Relaxed crystal structures

Bi12ScO20 (I23), relaxed in r2SCAN:
{"group": "I23", "cell": {"a": 10.172}, "sites": [["Sc", "2a", 0, 0, 0], ["Bi", "24f", 0.008, 0.1751, 0.3166], ["O", "8c", 0.1819, 0.1819, 0.1819], ["O", "8c", 0.3867, 0.3867, 0.3867], ["O", "24f", 0.0157, 0.366, 0.7493]]}

Bi12RuO20 (I23), relaxed in r2SCAN:
{"group": "I23", "cell": {"a": 10.234}, "sites": [["Bi", "24f", 0.0166, 0.176, 0.3199], ["Ru", "2a", 0, 0, 0], ["O", "8c", 0.192, 0.192, 0.192], ["O", "8c", 0.3938, 0.3938, 0.3938], ["O", "24f", 0.0117, 0.3663, 0.7458]]}

Bi12WO20 (I23), relaxed in r2SCAN:
{"group": "I23", "cell": {"a": 10.406}, "sites": [["Bi", "24f", 0.0294, 0.1764, 0.3305], ["W", "2a", 0, 0, 0], ["O", "8c", 0.1955, 0.1955, 0.1955], ["O", "8c", 0.401, 0.401, 0.401], ["O", "24f", 0.005, 0.3653, 0.7447]]}
